Relaxed crystal structures

CdZr2Ti2N3 (P63/mmc), no spin, relaxed in r2SCAN:
{"group": "P6_3/mmc", "cell": {"a": 3.152, "c": 24.71}, "sites": [["Cd", "2c", "1/3", "2/3", 0.25], ["Ti", "4e", 0, 0, 0.1529], ["Zr", "4f", "1/3", "2/3", 0.0558], ["N", "2a", 0, 0, 0], ["N", "4f", "1/3", "2/3", 0.6115]]}

Zn (P63/mmc), no spin, relaxed in r2SCAN:
{"group": "P6_3/mmc", "cell": {"a": 2.623, "c": 4.813}, "sites": [["Zn", "2c", "1/3", "2/3", 0.25]]}

CdTi4N3 (P63/mmc), relaxed in LDA:
{"group": "P6_3/mmc", "cell": {"a": 2.969, "c": 23.558}, "sites": [["Cd", "2c", "1/3", "2/3", 0.25], ["Ti", "4e", 0, 0, 0.1483], ["Ti", "4f", "1/3", "2/3", 0.0519], ["N", "2a", 0, 0, 0], ["N", "4f", "1/3", "2/3", 0.603]]}
